Relaxed point defects in Mo2STe3 (P63/mmc)

Each is one defect in a periodic cell, named by the atoms that it adds and removes. Nearby atoms may have rearranged, and its site needn't be the most stable one. Unless it was free, the lattice is the bulk crystal's, which may come from another functional.

S in place of one Mo atom (Mo23S13Te36, charge +1, atomic moments summing to 0.7 μB), loosely relaxed in r2SCAN+rVV10:
72
Lattice="10.331 5.9646 0 0 11.9293 0 0 0 14.0354" pbc="T T T"
Te 6.947 9.912 1.632
Te 8.664 12.885 1.631
Te 3.586 4.035 1.721
Te 1.764 6.913 1.689
Te 8.669 6.943 1.689
Te 5.197 6.965 1.656
Te 0.011 9.91 1.656
Te 1.738 12.776 1.72
Te 5.254 12.872 1.663
S 0.034 3.958 1.98
S 3.455 9.872 1.962
S 6.955 15.929 1.964
Mo 5.121 10.774 3.444
Mo 7.007 14.035 3.447
Mo 1.647 4.929 3.532
Mo 5.382 4.976 3.525
Mo 0.017 7.933 3.495
Mo 6.908 7.948 3.495
Mo 3.479 8.028 3.502
Mo 10.328 8.041 3.531
Mo 1.823 10.747 3.523
Mo 8.73 10.864 3.49
Mo 8.566 16.828 3.503
S 2.565 2.498 3.643
Te 5.038 13 4.889
S 3.493 9.896 5.025
S 6.953 15.884 5.027
S 10.33 9.943 5.056
Te 8.623 6.942 5.333
Te 1.743 6.953 5.333
Te 6.907 9.954 5.315
Te 8.611 12.898 5.316
Te 3.555 4.162 5.433
Te 5.2 6.997 5.363
Te 1.615 12.739 5.43
Te 10.318 15.856 5.362
Te 1.716 4.982 8.723
Te 5.146 4.986 8.725
Te 8.606 4.981 8.726
Te 3.436 7.956 8.726
Te 10.322 7.957 8.723
Te 1.704 10.951 8.725
Te 5.16 10.959 8.71
Te 8.587 10.952 8.72
Te 6.868 13.915 8.708
S 3.432 1.999 9.007
S 6.875 7.962 9.006
S 10.32 13.929 9.006
Mo 1.816 1.064 10.535
Mo 3.435 3.866 10.535
Mo 6.872 3.983 10.533
Mo 1.604 7.027 10.538
Mo 5.26 7.026 10.539
Mo 8.495 7.033 10.538
Mo 6.874 9.833 10.53
Mo 3.434 9.957 10.534
Mo 10.317 9.952 10.534
Mo 5.05 12.995 10.539
Mo 8.699 12.995 10.53
Mo 10.325 15.796 10.539
S 3.431 2 12.067
S 6.876 7.966 12.066
S 10.317 13.926 12.065
Te 5.142 4.982 12.349
Te 8.604 4.984 12.347
Te 3.433 7.957 12.348
Te 5.163 10.949 12.349
Te 1.704 10.957 12.35
Te 8.588 10.952 12.338
Te 6.879 13.92 12.349
Te 1.718 4.977 12.351
Te 10.327 7.958 12.351

Te in place of one Mo atom (Mo23S12Te37, charge -2), relaxed in r2SCAN+rVV10:
72
Lattice="10.331 5.9646 0 0 11.9293 0 0 0 14.0354" pbc="T T T"
Te 1.978 12.727 1.456
Te 1.697 7.027 1.645
Te 3.377 3.984 1.716
Te 5.117 6.947 1.688
Te 8.501 6.907 1.666
Te 6.926 9.945 1.708
Te 5.22 12.92 1.708
Te 8.593 13.029 1.661
Te 10.314 16.014 1.761
S 6.807 3.988 1.944
S 3.525 9.892 1.965
S 10.29 10.162 1.957
Te 0.469 2.096 3.51
Mo 5.219 4.91 3.51
Mo 8.369 4.894 3.51
Mo 1.621 5.082 3.511
Mo -0.001 7.991 3.508
Mo 3.401 8.049 3.509
Mo 6.796 7.957 3.51
Mo 1.969 10.845 3.507
Mo 5.115 10.861 3.51
Mo 8.652 11.058 3.51
Mo 3.467 13.876 3.508
Mo 6.888 14.085 3.509
S 6.809 3.986 5.074
S 3.524 9.892 5.053
S 10.289 10.159 5.061
Te 3.377 3.982 5.303
Te 5.118 6.945 5.333
Te 6.925 9.945 5.313
Te 5.22 12.921 5.31
Te 10.315 16.015 5.255
Te 8.5 6.907 5.351
Te 1.697 7.03 5.374
Te 8.595 13.03 5.359
Te 1.981 12.725 5.562
Te 1.726 4.948 8.713
Te 5.152 4.953 8.706
Te 3.448 7.922 8.716
Te 10.329 7.92 8.704
Te 1.699 10.904 8.721
Te 5.168 10.914 8.703
Te 8.597 10.917 8.703
Te 6.884 13.889 8.719
Te 8.615 16.878 8.706
S 6.887 7.929 8.991
S 3.436 13.895 8.99
S 10.323 13.888 8.987
Mo 3.445 3.828 10.528
Mo 1.609 7 10.525
Mo 5.276 6.993 10.525
Mo 8.502 6.997 10.526
Mo 6.891 9.795 10.522
Mo 3.44 9.92 10.527
Mo 10.32 9.916 10.526
Mo 1.824 12.959 10.524
Mo 5.049 12.96 10.525
Mo 8.715 12.951 10.525
Mo 10.318 15.743 10.526
Mo 6.88 15.892 10.526
S 6.89 7.931 12.057
S 3.438 13.893 12.058
S 10.323 13.885 12.065
Te 0 1.954 12.345
Te 1.725 4.949 12.34
Te 5.151 4.955 12.348
Te 3.448 7.921 12.335
Te 1.698 10.906 12.33
Te 5.172 10.913 12.345
Te 8.596 10.916 12.345
Te 6.884 13.887 12.331
Te 8.612 16.877 12.347

Te in place of one Mo atom (Mo23S12Te37, charge -1, atomic moments summing to 0.8 μB), loosely relaxed in r2SCAN+rVV10:
72
Lattice="10.331 5.9646 0 0 11.9293 0 0 0 14.0354" pbc="T T T"
Te 1.946 12.724 1.517
Te 1.706 7.029 1.649
Te 3.384 3.98 1.698
Te 5.12 6.927 1.675
Te 8.52 6.907 1.708
Te 6.932 9.942 1.709
Te 5.214 12.912 1.702
Te 8.592 13.035 1.653
Te 10.309 16.005 1.759
S 6.799 3.97 1.949
S 10.289 10.208 1.933
S 3.547 9.869 1.96
Te 0.472 2.245 3.512
Mo 5.211 4.896 3.509
Mo 8.354 4.893 3.509
Mo 1.638 5.08 3.511
Mo 6.786 7.938 3.509
Mo 3.422 8.028 3.508
Mo 1.992 10.801 3.509
Mo 5.124 10.856 3.509
Mo 8.656 11.079 3.51
Mo 3.483 13.893 3.509
Mo 10.329 13.951 3.509
Mo 6.881 14.065 3.509
S 6.8 3.969 5.069
S 3.548 9.867 5.057
S 10.288 10.207 5.089
Te 3.385 3.979 5.322
Te 5.121 6.927 5.342
Te 8.514 6.905 5.314
Te 6.931 9.941 5.309
Te 5.215 12.912 5.316
Te 10.309 16.006 5.259
Te 1.707 7.03 5.37
Te 8.593 13.035 5.366
Te 1.948 12.723 5.501
Te 1.721 4.949 8.712
Te 5.151 4.952 8.707
Te 3.445 7.921 8.715
Te 10.327 7.919 8.706
Te 1.702 10.907 8.719
Te 5.168 10.912 8.706
Te 8.595 10.918 8.706
Te 6.882 13.889 8.719
Te 8.609 16.878 8.706
S 6.885 7.929 8.994
S 3.434 13.894 8.994
S 10.322 13.893 8.993
Mo 3.442 3.833 10.525
Mo 1.61 6.997 10.525
Mo 5.27 6.989 10.525
Mo 8.501 6.993 10.525
Mo 6.888 9.798 10.524
Mo 3.439 9.918 10.526
Mo 10.319 9.916 10.525
Mo 1.82 12.956 10.525
Mo 5.05 12.957 10.525
Mo 8.71 12.953 10.525
Mo 10.318 15.757 10.526
Mo 6.878 15.89 10.526
S 6.885 7.929 12.055
S 3.435 13.894 12.055
S 10.322 13.891 12.058
Te 1.721 4.949 12.338
Te 5.15 4.953 12.345
Te 3.445 7.92 12.336
Te 10.328 7.919 12.345
Te 1.702 10.909 12.333
Te 5.169 10.912 12.344
Te 8.594 10.918 12.343
Te 6.882 13.887 12.331
Te 8.607 16.878 12.346

Te in place of one Mo atom (Mo23S12Te37, charge +1, atomic moments summing to 0.9 μB), loosely relaxed in r2SCAN+rVV10:
72
Lattice="10.331 5.9646 0 0 11.9293 0 0 0 14.0354" pbc="T T T"
Te 5.104 6.912 1.647
Te 1.928 12.707 1.575
Te 8.573 13.047 1.638
Te 3.394 3.969 1.674
Te 8.489 6.869 1.696
Te 1.708 7.018 1.658
Te 6.946 9.927 1.723
Te 5.199 12.89 1.678
Te 10.309 15.99 1.756
S 10.28 10.237 1.935
S 6.781 3.951 1.964
S 3.551 9.856 1.962
Te 0.422 2.27 3.502
Mo 5.195 4.894 3.511
Mo 8.342 4.875 3.513
Mo 1.662 5.051 3.512
Mo 6.75 7.891 3.512
Mo 3.435 8.025 3.511
Mo 1.992 10.787 3.512
Mo 5.111 10.85 3.512
Mo 8.672 11.107 3.512
Mo 3.494 13.909 3.509
Mo 10.309 13.939 3.512
Mo 6.853 14.033 3.512
S 6.781 3.95 5.061
S 3.551 9.855 5.062
S 10.28 10.233 5.084
Te 3.393 3.967 5.347
Te 8.48 6.87 5.337
Te 6.945 9.927 5.301
Te 5.196 12.891 5.343
Te 10.309 15.991 5.269
Te 5.105 6.912 5.376
Te 1.707 7.017 5.367
Te 1.921 12.711 5.437
Te 8.573 13.046 5.386
Te 1.725 4.947 8.714
Te 5.153 4.95 8.712
Te 3.446 7.919 8.717
Te 10.33 7.917 8.707
Te 1.712 10.912 8.72
Te 5.176 10.907 8.709
Te 8.599 10.917 8.708
Te 6.883 13.887 8.72
Te 8.61 16.876 8.709
S 6.887 7.926 8.993
S 3.437 13.892 8.994
S 10.325 13.895 8.994
Mo 3.444 3.83 10.524
Mo 1.612 6.997 10.524
Mo 5.272 6.99 10.524
Mo 8.503 6.991 10.525
Mo 6.893 9.795 10.524
Mo 3.445 9.917 10.524
Mo 10.323 9.915 10.524
Mo 1.823 12.957 10.525
Mo 5.053 12.955 10.524
Mo 8.712 12.954 10.524
Mo 10.325 15.759 10.524
Mo 6.881 15.888 10.526
S 6.886 7.927 12.054
S 3.438 13.892 12.056
S 10.324 13.895 12.055
Te 1.724 4.948 12.334
Te 5.152 4.952 12.339
Te 3.445 7.92 12.332
Te 10.329 7.918 12.343
Te 1.712 10.911 12.331
Te 5.175 10.908 12.339
Te 8.597 10.918 12.34
Te 6.882 13.885 12.328
Te 8.611 16.876 12.342

Mo in place of one S atom (Mo25S11Te36, charge -2, atomic moments summing to 1.7 μB), loosely relaxed in r2SCAN+rVV10:
72
Lattice="10.331 5.9646 0 0 11.9293 0 0 0 14.0354" pbc="T T T"
Te 1.726 1.01 1.704
Mo 0.155 3.887 1.738
Te 3.43 3.961 1.703
Te 1.688 6.913 1.679
Te 5.131 6.969 1.715
Te 8.629 7.001 1.689
Te 6.867 9.982 1.706
Te 5.199 12.899 1.743
Te 8.586 12.923 1.697
Te 10.305 15.922 1.707
S 6.87 4.044 1.941
S 3.364 9.911 1.937
Mo 8.964 10.739 3.319
Mo 5.268 4.914 3.522
Mo 8.477 4.943 3.513
Mo 0.009 7.951 3.497
Mo 6.888 7.956 3.49
Mo 3.374 8.07 3.513
Mo 4.917 10.804 3.516
Mo 1.81 10.865 3.523
Mo 3.448 13.914 3.53
Mo 6.888 14.167 3.511
Mo 0.021 2.019 3.565
Mo 1.721 4.944 3.569
S 0.083 3.935 5.043
S 6.887 4.035 5.077
S 3.372 9.896 5.081
Te 6.887 9.999 5.249
Te 5.142 6.991 5.304
Te 5.206 12.894 5.287
Te 8.588 12.882 5.284
Te 10.291 15.898 5.314
Te 3.498 3.967 5.381
Te 1.701 6.982 5.385
Te 8.573 6.958 5.366
Te 1.746 12.879 5.373
Te 0.005 1.979 8.718
Te 1.732 4.974 8.717
Te 5.161 4.987 8.72
Te 3.45 7.941 8.719
Te 1.713 10.934 8.712
Te 5.178 10.93 8.713
Te 8.594 10.945 8.71
Te 6.898 13.909 8.709
Te 8.619 16.903 8.718
S 3.444 1.988 9.001
S 0 7.962 9.006
S 6.89 7.954 9.007
Mo 3.45 3.848 10.533
Mo 6.885 3.978 10.533
Mo 1.606 7.027 10.535
Mo 5.28 7.023 10.544
Mo 8.5 7.018 10.538
Mo 0.004 9.829 10.539
Mo 6.892 9.816 10.537
Mo 3.441 9.942 10.532
Mo 10.321 9.948 10.523
Mo 1.838 12.976 10.534
Mo 5.059 12.981 10.528
Mo 8.725 12.989 10.535
S -0.001 7.963 12.072
S 6.892 7.955 12.075
S 3.451 13.913 12.066
Te 0.01 1.991 12.34
Te 1.724 4.966 12.337
Te 5.173 10.939 12.344
Te 6.887 13.905 12.344
Te 5.157 4.978 12.353
Te 3.446 7.946 12.35
Te 1.718 10.939 12.358
Te 8.602 10.944 12.354
Te 8.613 16.9 12.354

Mo in place of one S atom (Mo25S11Te36, charge +1, atomic moments summing to 0.8 μB), loosely relaxed in r2SCAN+rVV10:
72
Lattice="10.331 5.9646 0 0 11.9293 0 0 0 14.0354" pbc="T T T"
Te 1.73 1.009 1.673
Te 3.429 3.958 1.676
Te 1.708 6.947 1.666
Te 5.153 6.961 1.695
Te 8.612 6.969 1.662
Te 6.888 9.942 1.667
Te 5.175 12.915 1.68
Te 8.609 12.924 1.671
Te 10.32 15.914 1.693
Mo 0.042 3.969 1.806
S 6.875 3.983 1.957
S 3.431 9.942 1.956
Mo 8.784 10.833 3.449
Mo 1.626 4.918 3.503
Mo 5.259 4.9 3.499
Mo 8.487 4.919 3.495
Mo 0.001 7.948 3.506
Mo 6.894 7.955 3.501
Mo 3.423 8.078 3.496
Mo 10.327 8.082 3.486
Mo 1.828 10.882 3.498
Mo 5.046 10.875 3.495
Mo 3.454 13.911 3.519
Mo 6.876 14.049 3.497
S 6.882 3.98 5.025
S 3.439 9.941 5.024
S 0.022 3.967 5.069
Te 8.597 6.942 5.337
Te 1.73 6.982 5.346
Te 5.143 6.956 5.307
Te 6.88 9.945 5.319
Te 1.724 12.914 5.34
Te 5.188 12.906 5.318
Te 8.602 12.923 5.319
Te 10.319 15.927 5.308
Te 3.458 3.974 5.35
Te 0.007 1.971 8.728
Te 1.738 4.971 8.729
Te 5.159 4.974 8.729
Te 3.45 7.94 8.731
Te 1.715 10.939 8.728
Te 5.179 10.93 8.729
Te 8.598 10.941 8.724
Te 6.898 13.906 8.729
Te 8.62 16.9 8.731
S 6.889 7.949 9.017
S 0.003 7.952 9.016
S 3.449 13.913 9.014
Mo 3.453 3.849 10.547
Mo 6.887 3.975 10.544
Mo 1.618 7.019 10.548
Mo 5.273 7.013 10.548
Mo 8.505 7.018 10.548
Mo 0.006 9.819 10.546
Mo 6.896 9.815 10.547
Mo 3.442 9.939 10.544
Mo 10.329 9.94 10.528
Mo 1.835 12.978 10.547
Mo 5.068 12.979 10.543
Mo 8.722 12.978 10.546
S 6.889 7.949 12.079
S 0.003 7.952 12.078
S 3.452 13.911 12.076
Te 0.008 1.989 12.349
Te 1.723 4.961 12.349
Te 5.161 4.974 12.361
Te 3.449 7.944 12.358
Te 1.715 10.936 12.36
Te 5.175 10.931 12.355
Te 8.613 10.933 12.352
Te 6.895 13.908 12.355
Te 8.618 16.897 12.357

Mo in place of one S atom (Mo25S11Te36, charge -1, atomic moments summing to 2.6 μB), loosely relaxed in r2SCAN+rVV10:
72
Lattice="10.331 5.9646 0 0 11.9293 0 0 0 14.0354" pbc="T T T"
Te 1.737 1.007 1.688
Te 3.437 3.951 1.686
Te 1.686 6.912 1.669
Te 5.136 6.975 1.71
Te 8.631 7.009 1.668
Te 6.864 9.97 1.678
Te 5.204 12.895 1.744
Te 8.573 12.924 1.68
Te 10.298 15.92 1.71
Mo 0.151 3.892 1.752
S 6.867 4.043 1.937
S 3.373 9.92 1.936
Mo 8.922 10.748 3.327
Mo 0.029 2.028 3.546
Mo 1.702 4.923 3.547
Mo 5.258 4.914 3.511
Mo 8.465 4.964 3.501
Mo 6.904 7.968 3.485
Mo 3.375 8.075 3.5
Mo 4.953 10.796 3.513
Mo 1.814 10.878 3.512
Mo 3.445 13.914 3.527
Mo 10.326 13.895 3.488
Mo 6.898 14.165 3.513
S 0.071 3.932 5.038
S 6.883 4.047 5.065
S 3.378 9.902 5.066
Te 5.142 6.992 5.29
Te 6.905 9.991 5.261
Te 5.211 12.892 5.28
Te 8.574 12.876 5.259
Te 10.287 15.908 5.291
Te 3.493 3.972 5.372
Te 1.704 6.977 5.365
Te 8.582 6.962 5.363
Te 1.749 12.88 5.371
Te 0.005 1.977 8.725
Te 1.734 4.974 8.726
Te 5.159 4.982 8.724
Te 3.45 7.942 8.727
Te 1.711 10.938 8.724
Te 5.177 10.93 8.721
Te 8.595 10.945 8.721
Te 6.899 13.91 8.72
Te 8.621 16.903 8.727
S 0.002 7.955 9.016
S 6.888 7.952 9.016
S 3.447 13.917 9.009
Mo 3.451 3.85 10.543
Mo 6.885 3.979 10.542
Mo 1.615 7.022 10.548
Mo 8.503 7.022 10.547
Mo 6.894 9.817 10.545
Mo 3.44 9.942 10.542
Mo 10.323 9.946 10.527
Mo 1.836 12.982 10.543
Mo 5.066 12.983 10.536
Mo 8.72 12.982 10.545
Mo 5.273 7.018 10.55
Mo 0.004 9.821 10.55
S 0 7.954 12.08
S 6.888 7.954 12.081
S 3.454 13.913 12.075
Te 0.009 1.995 12.348
Te 1.721 4.961 12.347
Te 5.159 4.976 12.365
Te 3.447 7.948 12.364
Te 1.715 10.941 12.366
Te 5.172 10.939 12.355
Te 8.607 10.939 12.356
Te 6.889 13.91 12.356
Te 8.615 16.901 12.363

Mo in place of one Te atom (Mo25S12Te35, charge -2, atomic moments summing to 1.6 μB), loosely relaxed in r2SCAN+rVV10:
72
Lattice="10.331 5.9646 0 0 11.9293 0 0 0 14.0354" pbc="T T T"
Te 1.755 6.845 1.646
Te 5.133 6.856 1.648
Te 1.72 1.154 1.659
Te 8.614 6.917 1.689
Te 0.043 9.926 1.653
Te 6.841 9.935 1.658
Te 8.607 12.892 1.7
Te 5.171 13.08 1.659
S 3.442 10.012 1.881
S 10.23 9.922 1.972
S 6.984 15.883 1.979
Mo 3.453 4.604 2.296
Mo 3.443 8.16 3.425
Mo 1.84 10.918 3.44
Mo 5.043 10.924 3.438
Mo 3.448 2.121 3.457
Mo 0.043 7.924 3.483
Mo 6.859 7.921 3.478
Mo 10.25 8.084 3.506
Mo 8.624 10.84 3.513
Mo 6.951 14.049 3.519
Mo 8.596 16.804 3.514
Mo 1.383 4.854 3.598
Mo 5.518 4.874 3.612
S 3.445 9.995 4.97
S 10.155 9.867 5.146
S 7.069 15.836 5.155
Te 1.726 1.04 5.263
Te 3.447 4.076 5.257
Te 8.589 6.927 5.311
Te 1.763 6.972 5.303
Te 5.134 6.996 5.311
Te 0.093 9.936 5.289
Te 6.797 9.94 5.286
Te 8.637 12.896 5.307
Te 5.149 12.963 5.271
Te 0.001 1.952 8.708
Te 1.727 4.954 8.709
Te 5.155 4.958 8.703
Te 3.446 7.923 8.728
Te 1.718 10.918 8.712
Te 5.166 10.91 8.713
Te 8.59 10.916 8.71
Te 6.893 13.881 8.706
Te 8.625 16.875 8.711
S 0.01 7.931 8.994
S 6.878 7.927 8.996
S 3.441 13.888 8.982
Mo 3.449 3.819 10.512
Mo 1.615 6.997 10.539
Mo 5.275 6.988 10.538
Mo 8.498 7.001 10.525
Mo 0.011 9.791 10.531
Mo 6.881 9.788 10.531
Mo 3.438 9.92 10.541
Mo 10.326 9.916 10.521
Mo 1.832 12.962 10.525
Mo 5.054 12.962 10.522
Mo 8.727 12.964 10.523
Mo 6.88 15.882 10.518
S 0 7.931 12.066
S 6.888 7.926 12.066
S 3.444 13.895 12.056
Te 1.739 4.928 12.342
Te 5.146 4.931 12.346
Te 10.33 7.922 12.335
Te 5.171 10.921 12.347
Te 8.599 10.92 12.337
Te 6.895 13.885 12.331
Te 8.614 16.877 12.337
Te 3.448 7.917 12.356
Te 1.711 10.926 12.354

Mo in place of one Te atom (Mo25S12Te35, charge +1, atomic moments summing to 0.9 μB), loosely relaxed in r2SCAN+rVV10:
72
Lattice="10.331 5.9646 0 0 11.9293 0 0 0 14.0354" pbc="T T T"
Te 1.72 1.17 1.642
Te 1.761 6.861 1.647
Te 5.12 6.881 1.639
Te 5.158 13.101 1.633
Te 8.607 6.954 1.655
Te 0.016 9.96 1.654
Te 6.859 9.963 1.657
Te 8.606 12.925 1.66
S 3.436 9.99 1.884
Mo 3.454 4.484 2.02
S 10.275 9.946 1.973
S 6.919 15.913 1.985
Mo 3.443 2.243 3.427
Mo 3.446 8.113 3.431
Mo 1.842 10.934 3.426
Mo 5.027 10.948 3.42
Mo 8.543 4.933 3.494
Mo 0.025 7.934 3.467
Mo 6.859 7.924 3.463
Mo 10.261 8.093 3.489
Mo 8.666 10.899 3.493
Mo 6.926 14.05 3.493
Mo 1.517 4.862 3.558
Mo 5.37 4.898 3.576
S 3.441 9.995 4.943
S 10.208 9.909 5.086
S 6.997 15.873 5.089
Te 1.731 1.062 5.239
Te 5.131 12.987 5.246
Te 1.759 6.983 5.298
Te 5.131 7.008 5.317
Te 8.583 6.959 5.313
Te 0.062 9.971 5.262
Te 6.812 9.974 5.254
Te 8.628 12.928 5.308
Te 3.436 4.065 5.397
Te 0.004 1.935 8.728
Te 1.728 4.938 8.733
Te 5.169 4.944 8.728
Te 1.721 10.898 8.73
Te 5.175 10.892 8.735
Te 8.598 10.896 8.729
Te 6.901 13.864 8.725
Te 8.63 16.856 8.733
Te 3.452 7.902 8.757
S 0.018 7.909 9.026
S 6.88 7.911 9.028
S 3.449 13.867 9.004
Mo 3.454 3.805 10.525
Mo 0 3.933 10.543
Mo 8.505 6.977 10.547
Mo 1.832 12.937 10.542
Mo 5.068 12.942 10.541
Mo 8.726 12.936 10.543
Mo 6.89 15.861 10.541
Mo 1.625 6.972 10.568
Mo 5.274 6.969 10.568
Mo 0.016 9.78 10.554
Mo 6.892 9.781 10.555
Mo 3.443 9.906 10.559
S 0.003 7.911 12.086
S 6.894 7.911 12.088
S 3.45 13.875 12.066
Te 0.004 1.937 12.35
Te 6.902 13.865 12.347
Te 1.753 4.898 12.362
Te 5.145 4.904 12.363
Te 3.451 7.908 12.374
Te 1.718 10.911 12.37
Te 5.177 10.906 12.365
Te 8.609 10.9 12.359
Te 8.618 16.858 12.355

Mo in place of one Te atom (Mo25S12Te35, charge -1, atomic moments summing to 0.8 μB), loosely relaxed in r2SCAN+rVV10:
72
Lattice="10.331 5.9646 0 0 11.9293 0 0 0 14.0354" pbc="T T T"
Te 1.742 6.852 1.629
Te 5.149 6.864 1.626
Te 1.721 1.147 1.658
Te 8.621 6.92 1.682
Te 0.039 9.924 1.651
Te 6.85 9.932 1.655
Te 8.602 12.898 1.696
Te 5.17 13.074 1.66
S 3.443 9.978 1.895
S 10.235 9.929 1.98
S 6.977 15.893 1.985
Mo 3.449 4.628 2.296
Mo 3.447 8.094 3.415
Mo 1.84 10.903 3.438
Mo 5.045 10.908 3.436
Mo 3.447 2.129 3.455
Mo 0.036 7.919 3.485
Mo 6.867 7.915 3.478
Mo 10.254 8.08 3.506
Mo 8.622 10.852 3.513
Mo 6.946 14.049 3.517
Mo 8.597 16.817 3.513
Mo 1.387 4.881 3.599
Mo 5.51 4.908 3.612
S 3.445 9.958 4.952
S 10.158 9.874 5.136
S 7.06 15.846 5.144
Te 1.73 1.034 5.257
Te 3.447 4.082 5.258
Te 8.596 6.93 5.316
Te 1.757 6.979 5.318
Te 5.141 7.006 5.328
Te 0.089 9.937 5.29
Te 6.801 9.939 5.288
Te 8.629 12.903 5.314
Te 5.144 12.957 5.262
Te 0.002 1.954 8.707
Te 1.724 4.953 8.708
Te 5.159 4.958 8.705
Te 3.446 7.921 8.731
Te 1.717 10.918 8.714
Te 5.168 10.911 8.716
Te 8.592 10.914 8.709
Te 6.893 13.882 8.705
Te 8.624 16.875 8.712
S 0.007 7.929 9.002
S 6.879 7.929 9.005
S 3.442 13.89 8.988
Mo 3.448 3.829 10.51
Mo 1.618 6.99 10.541
Mo 5.27 6.984 10.541
Mo 8.504 6.996 10.527
Mo 0.007 9.798 10.533
Mo 6.886 9.799 10.533
Mo 3.438 9.921 10.541
Mo 10.326 9.917 10.523
Mo 1.826 12.959 10.526
Mo 5.062 12.962 10.524
Mo 8.717 12.956 10.524
Mo 6.882 15.881 10.521
S 6.888 7.928 12.063
S 3.445 13.897 12.051
S 10.327 13.894 12.062
Te -0.001 1.959 12.339
Te 1.739 4.926 12.343
Te 5.147 4.93 12.345
Te 5.171 10.922 12.347
Te 8.602 10.919 12.342
Te 6.896 13.887 12.335
Te 8.612 16.876 12.34
Te 3.446 7.918 12.355
Te 1.711 10.926 12.353

One S vacancy (Mo56S27Te84, charge -2), relaxed in r2SCAN+rVV10:
167
Lattice="6.8874 0 -14.0354 3.4437 17.8939 0 17.2184 5.9646 0" pbc="T T T"
Te 8.623 1.044 -12.368
Te 10.291 3.942 -12.362
Te 17.221 3.98 -12.35
Te 13.775 9.944 -12.35
Te 8.602 12.928 -12.351
Te 12.061 12.929 -12.355
Te 8.585 6.85 -12.294
Te 12.021 6.934 -12.334
Te 15.513 6.949 -12.343
Te 18.967 6.964 -12.334
Te 22.473 7.042 -12.289
Te 20.737 9.958 -12.328
Te 22.411 12.846 -12.325
Te 15.498 12.912 -12.35
Te 18.965 12.91 -12.34
Te 17.23 15.909 -12.346
Te 24.116 15.884 -12.33
Te 10.334 15.952 -12.336
Te 15.506 18.881 -12.333
Te 18.941 18.874 -12.348
Te 22.398 18.874 -12.345
S 13.772 3.961 -12.073
S 10.326 9.937 -12.078
S 17.245 9.938 -12.067
S 13.785 15.912 -12.075
S 20.68 15.884 -12.064
S 24.108 21.884 -12.077
Mo 10.336 1.984 -10.513
Mo 7.018 2.211 -10.492
Mo 8.476 4.768 -10.49
Mo 12.153 4.87 -10.534
Mo 15.391 4.895 -10.54
Mo 19.047 4.903 -10.539
Mo 6.871 7.918 -10.513
Mo 13.771 7.943 -10.543
Mo 20.679 7.991 -10.516
Mo 10.319 8.091 -10.524
Mo 17.235 8.075 -10.538
Mo 8.728 10.881 -10.541
Mo 11.943 10.88 -10.545
Mo 15.614 10.862 -10.542
Mo 18.855 10.87 -10.522
Mo 10.336 13.932 -10.545
Mo 17.231 13.91 -10.538
Mo 13.781 14.042 -10.544
Mo 20.678 14.023 -10.52
Mo 8.485 16.845 -10.523
Mo 15.402 16.825 -10.534
Mo 19.063 16.83 -10.537
Mo 22.286 16.828 -10.535
Mo 12.191 16.862 -10.536
Mo 20.669 19.876 -10.539
Mo 17.236 19.997 -10.534
Mo 24.104 20.013 -10.542
Mo 22.481 10.876 -10.427
S 13.782 3.967 -9.001
S 17.226 9.938 -9.003
S 10.336 9.951 -9.001
S 13.785 15.899 -9.002
S 20.673 15.898 -9
S 24.101 21.872 -8.998
S 6.871 3.989 -8.941
Te 5.229 1.019 -8.738
Te 10.333 3.98 -8.695
Te 8.626 6.901 -8.731
Te 12.034 6.937 -8.741
Te 15.508 6.952 -8.736
Te 18.953 6.951 -8.726
Te 6.908 9.941 -8.729
Te 13.773 9.947 -8.737
Te 20.658 9.953 -8.672
Te 8.608 12.933 -8.734
Te 12.062 12.929 -8.734
Te 15.493 12.912 -8.735
Te 18.952 12.918 -8.715
Te 22.373 12.921 -8.671
Te 10.342 15.938 -8.74
Te 17.234 15.906 -8.726
Te 12.054 18.883 -8.692
Te 15.522 18.873 -8.719
Te 18.948 18.875 -8.726
Te 22.4 18.881 -8.731
Te 20.665 21.875 -8.73
Te 6.891 1.976 -5.327
Te 5.162 4.973 -5.328
Te 8.62 4.971 -5.326
Te 12.05 4.97 -5.328
Te 15.507 4.971 -5.33
Te 10.331 7.941 -5.331
Te 17.22 7.938 -5.336
Te 5.175 10.936 -5.326
Te 8.603 10.936 -5.328
Te 12.062 10.938 -5.331
Te 15.489 10.939 -5.336
Te 18.951 10.942 -5.332
Te 6.891 13.906 -5.328
Te 13.775 13.908 -5.332
Te 20.66 13.909 -5.326
Te 8.621 16.904 -5.332
Te 12.05 16.9 -5.328
Te 15.507 16.902 -5.327
Te 18.936 16.901 -5.323
Te 17.222 19.87 -5.324
Te 22.38 22.863 -5.332
S 3.448 1.987 -5.053
S 13.774 7.95 -5.051
S 6.889 7.949 -5.042
S 10.335 13.917 -5.047
S 17.221 13.918 -5.048
S 13.78 19.881 -5.045
S 20.667 19.882 -5.045
Mo 3.447 3.852 -3.519
Mo 10.336 3.854 -3.512
Mo 6.891 3.975 -3.513
Mo 5.27 7.018 -3.512
Mo 8.509 7.018 -3.514
Mo 12.16 7.019 -3.516
Mo 15.392 7.019 -3.522
Mo 19.052 7.019 -3.522
Mo 6.889 9.816 -3.513
Mo 13.776 9.817 -3.52
Mo 10.336 9.939 -3.516
Mo 17.222 9.939 -3.528
Mo 5.065 12.984 -3.514
Mo 8.721 12.985 -3.516
Mo 11.952 12.984 -3.517
Mo 15.604 12.985 -3.519
Mo 18.836 12.986 -3.515
Mo 10.334 15.783 -3.516
Mo 17.22 15.781 -3.513
Mo 6.893 15.905 -3.517
Mo 13.78 15.902 -3.514
Mo 20.666 15.903 -3.511
Mo 8.503 18.949 -3.517
Mo 12.167 18.949 -3.514
Mo 15.394 18.947 -3.512
Mo 19.054 18.95 -3.512
Mo 20.666 21.75 -3.514
Mo 17.224 21.871 -3.513
S 3.446 1.987 -1.987
S 6.89 7.949 -1.983
S 13.779 7.952 -1.988
S 10.337 13.916 -1.985
S 17.22 13.913 -1.984
S 13.78 19.881 -1.98
S 20.669 19.883 -1.982
Te 5.159 4.971 -1.701
Te 8.621 4.973 -1.7
Te 12.052 4.975 -1.701
Te 3.442 7.942 -1.697
Te 10.336 7.944 -1.701
Te 17.222 7.944 -1.714
Te 5.178 10.939 -1.7
Te 8.607 10.938 -1.705
Te 12.066 10.938 -1.702
Te 15.495 10.936 -1.712
Te 18.948 10.936 -1.71
Te 6.894 13.91 -1.703
Te 13.78 13.906 -1.7
Te 5.165 16.905 -1.704
Te 8.621 16.905 -1.702
Te 12.051 16.902 -1.704
Te 15.509 16.902 -1.699
Te 18.936 16.903 -1.7
Te 10.334 19.87 -1.702
Te 17.224 19.873 -1.702
Te 18.953 22.874 -1.701
